Relaxed structures from a DFT study of CoCp adsorbed on Si-terminated CoSi2(111) precovered with 16.1 Si per nm²

They can include metastable forms and reference structures, such as a clean host or a free molecule. Learned potentials proposed many of the starting structures, and made any amorphous part.

A slab (C5Co37H5Si90), relaxed in rev-vdW-DF2 with the first 54 atoms held:
137
Lattice="11.3475 0 0 -5.6737 9.8272 0 0 0 30" pbc="T T F"
Si 0 2.184 6
Si 3.783 2.184 6
Si 7.565 2.184 6
Si -1.891 5.46 6
Si 1.891 5.46 6
Si 5.674 5.46 6
Si -3.782 8.735 6
Si 0 8.735 6
Si 3.783 8.735 6
Co 1.891 1.092 6.772
Co 5.674 1.092 6.772
Co 9.456 1.092 6.772
Co 0 4.368 6.772
Co 3.783 4.368 6.772
Co 7.565 4.368 6.772
Co -1.891 7.643 6.772
Co 1.891 7.643 6.772
Co 5.674 7.643 6.772
Si 0 0 7.544
Si 3.783 0 7.544
Si 7.565 0 7.544
Si -1.891 3.276 7.544
Si 1.891 3.276 7.544
Si 5.674 3.276 7.544
Si -3.783 6.552 7.544
Si 0 6.552 7.544
Si 3.783 6.552 7.544
Si 1.891 1.092 9.088
Si 5.674 1.092 9.088
Si 9.456 1.092 9.088
Si 0 4.368 9.088
Si 3.783 4.368 9.088
Si 7.565 4.368 9.088
Si -1.891 7.643 9.088
Si 1.891 7.643 9.088
Si 5.674 7.643 9.088
Co 0 0 9.861
Co 3.783 0 9.861
Co 7.565 0 9.861
Co -1.891 3.276 9.861
Co 1.891 3.276 9.861
Co 5.674 3.276 9.861
Co -3.783 6.552 9.861
Co 0 6.552 9.861
Co 3.783 6.552 9.861
Si 0 2.184 10.633
Si 3.783 2.184 10.633
Si 7.565 2.184 10.633
Si -1.891 5.46 10.633
Si 1.891 5.46 10.633
Si 5.674 5.46 10.633
Si -3.782 8.735 10.633
Si 0 8.735 10.633
Si 3.783 8.735 10.633
Si -1.877 3.268 12.183
Si 1.917 3.271 12.173
Si 5.71 3.268 12.183
Si -3.758 6.524 12.183
Si 0.024 6.539 12.186
Si 3.807 6.538 12.185
Si -5.657 9.807 12.173
Si -1.863 9.811 12.175
Si 1.914 9.813 12.186
Co 0.005 2.181 12.939
Co 3.824 2.183 12.938
Co -3.761 8.7 12.938
Co 7.586 2.169 12.959
Co -1.868 5.448 12.959
Co 1.912 5.448 12.956
Co 5.694 5.448 12.954
Co 0.02 8.724 12.957
Co 3.803 8.723 12.957
Si 1.91 1.081 13.592
Si 5.695 1.08 13.725
Si 9.468 1.081 13.725
Si 0.015 4.363 13.725
Si 3.801 4.364 13.723
Si 7.582 4.358 13.726
Si -1.87 7.631 13.725
Si 1.907 7.634 13.719
Si 5.686 7.629 13.723
Si -0.023 2.197 15.224
Si 3.829 2.198 15.222
Si -3.772 8.689 15.222
Si 7.578 2.174 15.258
Si -1.877 5.453 15.257
Si 1.905 5.468 15.25
Si 5.685 5.454 15.255
Si 0.025 8.721 15.252
Si 3.782 8.72 15.251
Co 1.901 1.087 15.864
Co 5.688 1.084 16.098
Co 9.463 1.083 16.096
Co 0.011 4.367 16.095
Co 3.796 4.367 16.095
Co 7.577 4.36 16.076
Co -1.878 7.635 16.099
Co 1.902 7.637 16.078
Co 5.681 7.633 16.096
Si 0.033 0.006 16.659
Si 3.766 0.009 16.654
Si 1.903 3.245 16.659
Si -1.882 3.271 16.801
Si 5.685 3.272 16.799
Si -3.774 6.543 16.799
Si 0.017 6.551 16.792
Si 3.785 6.55 16.791
Si 1.9 9.812 16.793
Si 1.898 1.089 18.045
Si 5.715 1.123 18.43
Si 9.433 1.122 18.428
Si -0.039 4.374 18.427
Si 3.844 4.373 18.427
Si 7.576 4.36 18.398
Si -1.898 7.591 18.431
Si 1.903 7.636 18.401
Si 5.7 7.588 18.429
Si 0.068 0.025 19.232
Si 3.728 0.031 19.229
Si 1.903 3.207 19.23
Si 5.714 3.285 19.488
Si 9.439 3.285 19.487
Si 3.787 6.549 19.473
Si 7.576 6.509 19.487
Si 0.018 6.551 19.47
Si 1.901 9.812 19.47
Co 1.896 1.093 20.33
C 0.703 0.85 22.047
C 2.708 2.009 22.041
C 1.28 2.155 22.038
H 3.439 2.815 22.044
H 3.998 0.173 22.105
H -0.361 0.628 22.081
C 3.004 0.611 22.054
H 0.73 3.094 22.052
H -4.017 8.635 22.054
C -3.907 9.717 22.05

A slab (C5Co37H5Si90), relaxed in rev-vdW-DF2 with the first 54 atoms held:
137
Lattice="11.3475 0 0 -5.6737 9.8272 0 0 0 30" pbc="T T F"
Si 0 2.184 6
Si 3.783 2.184 6
Si 7.565 2.184 6
Si -1.891 5.46 6
Si 1.891 5.46 6
Si 5.674 5.46 6
Si -3.782 8.735 6
Si 0 8.735 6
Si 3.783 8.735 6
Co 1.891 1.092 6.772
Co 5.674 1.092 6.772
Co 9.456 1.092 6.772
Co 0 4.368 6.772
Co 3.783 4.368 6.772
Co 7.565 4.368 6.772
Co -1.891 7.643 6.772
Co 1.891 7.643 6.772
Co 5.674 7.643 6.772
Si 0 0 7.544
Si 3.783 0 7.544
Si 7.565 0 7.544
Si -1.891 3.276 7.544
Si 1.891 3.276 7.544
Si 5.674 3.276 7.544
Si -3.783 6.552 7.544
Si 0 6.552 7.544
Si 3.783 6.552 7.544
Si 1.891 1.092 9.088
Si 5.674 1.092 9.088
Si 9.456 1.092 9.088
Si 0 4.368 9.088
Si 3.783 4.368 9.088
Si 7.565 4.368 9.088
Si -1.891 7.643 9.088
Si 1.891 7.643 9.088
Si 5.674 7.643 9.088
Co 0 0 9.861
Co 3.783 0 9.861
Co 7.565 0 9.861
Co -1.891 3.276 9.861
Co 1.891 3.276 9.861
Co 5.674 3.276 9.861
Co -3.783 6.552 9.861
Co 0 6.552 9.861
Co 3.783 6.552 9.861
Si 0 2.184 10.633
Si 3.783 2.184 10.633
Si 7.565 2.184 10.633
Si -1.891 5.46 10.633
Si 1.891 5.46 10.633
Si 5.674 5.46 10.633
Si -3.782 8.735 10.633
Si 0 8.735 10.633
Si 3.783 8.735 10.633
Si -1.855 3.268 12.183
Si 1.905 3.267 12.183
Si 5.699 3.271 12.173
Si -3.758 6.538 12.185
Si 0.025 6.524 12.183
Si 3.806 6.538 12.186
Si -5.651 9.813 12.186
Si -1.875 9.807 12.173
Si 1.919 9.811 12.175
Co 3.788 2.18 12.94
Co 7.606 2.183 12.938
Co 0.021 8.7 12.938
Co 0.022 2.169 12.959
Co -1.871 5.448 12.955
Co 1.914 5.448 12.959
Co 5.694 5.448 12.957
Co -3.762 8.723 12.957
Co 3.802 8.724 12.956
Si 5.693 1.081 13.592
Si 1.903 1.081 13.726
Si 9.478 1.08 13.723
Si 0.016 4.358 13.726
Si 3.798 4.363 13.725
Si 7.583 4.364 13.723
Si -1.879 7.629 13.724
Si 1.912 7.63 13.723
Si 5.689 7.634 13.719
Si 3.76 2.197 15.224
Si 7.611 2.198 15.222
Si 0.011 8.688 15.222
Si 0.014 2.174 15.257
Si -1.881 5.454 15.255
Si 1.905 5.452 15.257
Si 5.686 5.468 15.251
Si -3.783 8.72 15.252
Si 3.808 8.72 15.251
Co 5.685 1.086 15.864
Co 1.899 1.083 16.099
Co 9.471 1.084 16.096
Co 0.01 4.36 16.077
Co 3.793 4.366 16.096
Co 7.577 4.367 16.096
Co -1.884 7.633 16.098
Co 1.905 7.633 16.096
Co 5.684 7.637 16.078
Si 3.817 0.006 16.66
Si 7.55 0.008 16.652
Si 5.685 3.244 16.659
Si -1.881 3.271 16.799
Si 1.899 3.271 16.801
Si 0.009 6.543 16.799
Si -3.781 6.55 16.792
Si 3.8 6.551 16.792
Si -5.665 9.812 16.793
Si 5.683 1.088 18.045
Si 1.869 1.122 18.432
Si 9.499 1.123 18.426
Si 0.007 4.361 18.398
Si 3.742 4.373 18.429
Si 7.624 4.373 18.427
Si -1.865 7.591 18.431
Si 1.884 7.588 18.428
Si 5.684 7.637 18.401
Si 3.854 0.027 19.234
Si 7.516 0.028 19.225
Si 5.685 3.205 19.23
Si -1.855 3.284 19.489
Si 1.87 3.287 19.486
Si -3.779 6.55 19.473
Si 0.01 6.51 19.488
Si 3.8 6.55 19.47
Si -5.664 9.812 19.47
Co 5.691 1.09 20.33
C 6.919 1.022 22.035
C 4.763 1.869 22.049
C 6.152 2.225 22.04
H 0.601 8.687 22.047
C 0.334 9.741 22.044
C 4.68 0.442 22.061
H 8.005 0.962 22.052
H 3.922 2.559 22.055
H 6.557 3.235 22.067
H -1.91 9.685 22.115

A slab (C5Co37H5Si90), relaxed in rev-vdW-DF2 with the first 54 atoms held:
137
Lattice="11.3475 0 0 -5.6737 9.8272 0 0 0 30" pbc="T T F"
Si 0 2.184 6
Si 3.783 2.184 6
Si 7.565 2.184 6
Si -1.891 5.46 6
Si 1.891 5.46 6
Si 5.674 5.46 6
Si -3.782 8.735 6
Si 0 8.735 6
Si 3.783 8.735 6
Co 1.891 1.092 6.772
Co 5.674 1.092 6.772
Co 9.456 1.092 6.772
Co 0 4.368 6.772
Co 3.783 4.368 6.772
Co 7.565 4.368 6.772
Co -1.891 7.643 6.772
Co 1.891 7.643 6.772
Co 5.674 7.643 6.772
Si 0 0 7.544
Si 3.783 0 7.544
Si 7.565 0 7.544
Si -1.891 3.276 7.544
Si 1.891 3.276 7.544
Si 5.674 3.276 7.544
Si -3.783 6.552 7.544
Si 0 6.552 7.544
Si 3.783 6.552 7.544
Si 1.891 1.092 9.088
Si 5.674 1.092 9.088
Si 9.456 1.092 9.088
Si 0 4.368 9.088
Si 3.783 4.368 9.088
Si 7.565 4.368 9.088
Si -1.891 7.643 9.088
Si 1.891 7.643 9.088
Si 5.674 7.643 9.088
Co 0 0 9.861
Co 3.783 0 9.861
Co 7.565 0 9.861
Co -1.891 3.276 9.861
Co 1.891 3.276 9.861
Co 5.674 3.276 9.861
Co -3.783 6.552 9.861
Co 0 6.552 9.861
Co 3.783 6.552 9.861
Si 0 2.184 10.633
Si 3.783 2.184 10.633
Si 7.565 2.184 10.633
Si -1.891 5.46 10.633
Si 1.891 5.46 10.633
Si 5.674 5.46 10.633
Si -3.782 8.735 10.633
Si 0 8.735 10.633
Si 3.783 8.735 10.633
Si 5.699 3.246 12.177
Si -1.868 3.263 12.185
Si 1.92 3.261 12.184
Si -3.744 6.545 12.177
Si 3.799 6.542 12.176
Si 0.029 6.558 12.186
Si -5.647 9.81 12.184
Si -1.846 9.801 12.189
Si 1.899 9.799 12.186
Co 0.023 2.17 12.947
Co 3.815 2.153 12.944
Co 7.579 2.152 12.947
Co 5.7 5.444 12.905
Co -1.856 5.464 12.947
Co 1.906 5.462 12.946
Co -3.739 8.723 12.944
Co 3.788 8.721 12.945
Co 0.022 8.722 13.03
Si 1.914 1.079 13.705
Si 9.472 1.079 13.705
Si 0.019 4.36 13.706
Si 3.799 4.354 13.653
Si 7.589 4.354 13.653
Si 5.694 7.636 13.652
Si 5.691 1.081 13.772
Si -1.873 7.633 13.772
Si 1.909 7.633 13.772
Si 3.798 2.147 15.239
Si 7.58 2.148 15.241
Si 0.016 2.175 15.236
Si 5.691 5.45 15.175
Si -1.852 5.464 15.241
Si 1.884 5.461 15.239
Si -3.743 8.741 15.239
Si 3.777 8.741 15.238
Si 0.015 8.726 15.351
Co 3.789 4.352 15.961
Co 7.589 4.354 15.961
Co 5.691 7.647 15.96
Co 1.911 1.081 16.058
Co 9.466 1.082 16.056
Co 0.014 4.364 16.057
Co 5.688 1.118 16.191
Co -1.907 7.617 16.192
Co 1.937 7.616 16.189
Si -1.875 3.266 16.723
Si 1.9 3.265 16.724
Si 5.688 3.324 16.683
Si 3.846 6.515 16.673
Si 7.529 6.515 16.681
Si -5.66 9.826 16.723
Si 0.014 6.533 16.855
Si -1.889 9.826 16.852
Si 1.915 9.824 16.854
Si 3.732 4.323 18.225
Si 7.637 4.324 18.225
Si 5.686 7.71 18.224
Si 1.897 1.088 18.38
Si 9.475 1.089 18.378
Si 0.012 4.351 18.379
Si 5.686 1.116 18.544
Si -1.91 7.616 18.547
Si 1.945 7.61 18.547
Si 5.683 3.46 19.328
Si 3.981 6.437 19.331
Si 7.401 6.447 19.329
Si -1.891 3.274 19.415
Si 1.913 3.272 19.416
Si -5.661 9.811 19.415
Si 3.759 0.011 19.484
Si 7.615 0.008 19.477
Si 0.016 6.501 19.477
Co 5.697 5.435 20.676
H 7.271 3.74 22.348
H 4.568 3.413 22.354
C 5.101 4.361 22.354
C 6.526 4.533 22.355
C 4.5 5.655 22.361
H 3.432 5.859 22.374
C 6.796 5.936 22.368
H -3.565 6.393 22.39
C 5.548 6.636 22.365
H 5.418 7.716 22.364

A slab (C5Co37H5Si90), relaxed in rev-vdW-DF2 with the first 54 atoms held:
137
Lattice="11.3475 0 0 -5.6737 9.8272 0 0 0 30" pbc="T T F"
Si 0 2.184 6
Si 3.783 2.184 6
Si 7.565 2.184 6
Si -1.891 5.46 6
Si 1.891 5.46 6
Si 5.674 5.46 6
Si -3.782 8.735 6
Si 0 8.735 6
Si 3.783 8.735 6
Co 1.891 1.092 6.772
Co 5.674 1.092 6.772
Co 9.456 1.092 6.772
Co 0 4.368 6.772
Co 3.783 4.368 6.772
Co 7.565 4.368 6.772
Co -1.891 7.643 6.772
Co 1.891 7.643 6.772
Co 5.674 7.643 6.772
Si 0 0 7.544
Si 3.783 0 7.544
Si 7.565 0 7.544
Si -1.891 3.276 7.544
Si 1.891 3.276 7.544
Si 5.674 3.276 7.544
Si -3.783 6.552 7.544
Si 0 6.552 7.544
Si 3.783 6.552 7.544
Si 1.891 1.092 9.088
Si 5.674 1.092 9.088
Si 9.456 1.092 9.088
Si 0 4.368 9.088
Si 3.783 4.368 9.088
Si 7.565 4.368 9.088
Si -1.891 7.643 9.088
Si 1.891 7.643 9.088
Si 5.674 7.643 9.088
Co 0 0 9.861
Co 3.783 0 9.861
Co 7.565 0 9.861
Co -1.891 3.276 9.861
Co 1.891 3.276 9.861
Co 5.674 3.276 9.861
Co -3.783 6.552 9.861
Co 0 6.552 9.861
Co 3.783 6.552 9.861
Si 0 2.184 10.633
Si 3.783 2.184 10.633
Si 7.565 2.184 10.633
Si -1.891 5.46 10.633
Si 1.891 5.46 10.633
Si 5.674 5.46 10.633
Si -3.782 8.735 10.633
Si 0 8.735 10.633
Si 3.783 8.735 10.633
Si -1.864 3.261 12.183
Si 1.921 3.261 12.181
Si 5.703 3.262 12.181
Si -3.756 6.533 12.188
Si 0.029 6.535 12.184
Si 3.812 6.535 12.181
Si -5.645 9.809 12.181
Si -1.863 9.812 12.182
Si 1.918 9.812 12.182
Co 0.026 2.172 12.94
Co 3.807 2.173 12.938
Co 1.917 5.442 12.947
Co 3.808 8.721 12.949
Co 7.589 2.174 12.951
Co -1.867 5.445 12.957
Co 5.696 5.442 12.961
Co -3.755 8.721 12.951
Co 0.021 8.721 12.951
Si 1.911 1.079 13.704
Si 5.695 1.082 13.7
Si 9.474 1.08 13.704
Si 0.017 4.358 13.712
Si 3.803 4.358 13.72
Si 7.585 4.359 13.722
Si -1.872 7.63 13.72
Si 1.911 7.634 13.705
Si 5.695 7.632 13.711
Si 0.002 2.16 15.227
Si 3.812 2.17 15.217
Si 1.915 5.468 15.237
Si -3.76 8.723 15.249
Si 3.803 8.723 15.247
Si 7.584 2.176 15.251
Si -1.871 5.447 15.256
Si 5.691 5.448 15.262
Si 0.017 8.725 15.251
Co 5.679 1.091 16.047
Co 9.475 1.077 16.05
Co 1.911 7.637 16.049
Co 1.913 1.092 16.056
Co 3.79 4.344 16.09
Co 0.025 4.35 16.065
Co 7.593 4.362 16.081
Co -1.87 7.622 16.079
Co 5.694 7.639 16.05
Si 1.901 3.264 16.604
Si 5.703 3.273 16.748
Si -1.876 9.806 16.734
Si -1.869 3.255 16.775
Si -3.775 6.548 16.779
Si 0.028 6.54 16.774
Si 3.8 6.548 16.77
Si -5.655 9.822 16.769
Si 1.905 9.82 16.757
Si 5.647 1.105 18.346
Si 1.944 1.135 18.362
Si 9.472 1.085 18.374
Si 3.777 4.306 18.41
Si -0.02 4.38 18.355
Si 7.623 4.38 18.394
Si -1.876 7.58 18.393
Si 1.901 7.644 18.375
Si 5.719 7.636 18.377
Si 0.054 0.012 19.388
Si 7.542 0.02 19.386
Si -1.869 3.254 19.435
Si 1.822 3.314 19.436
Si 5.744 3.286 19.376
Si 0.028 6.542 19.433
Si 3.811 6.53 19.363
Si -1.871 9.763 19.358
Si -3.77 6.542 19.463
Co 3.812 2.152 19.783
C 1.654 3.362 21.389
C 2.599 2.19 21.513
H 2.236 1.172 21.655
H 0.609 3.241 21.705
C 3.856 2.696 21.918
C 2.434 4.513 21.88
H 2.045 5.529 21.93
C 3.715 4.122 22.15
H 4.684 2.093 22.289
H 4.528 4.779 22.457
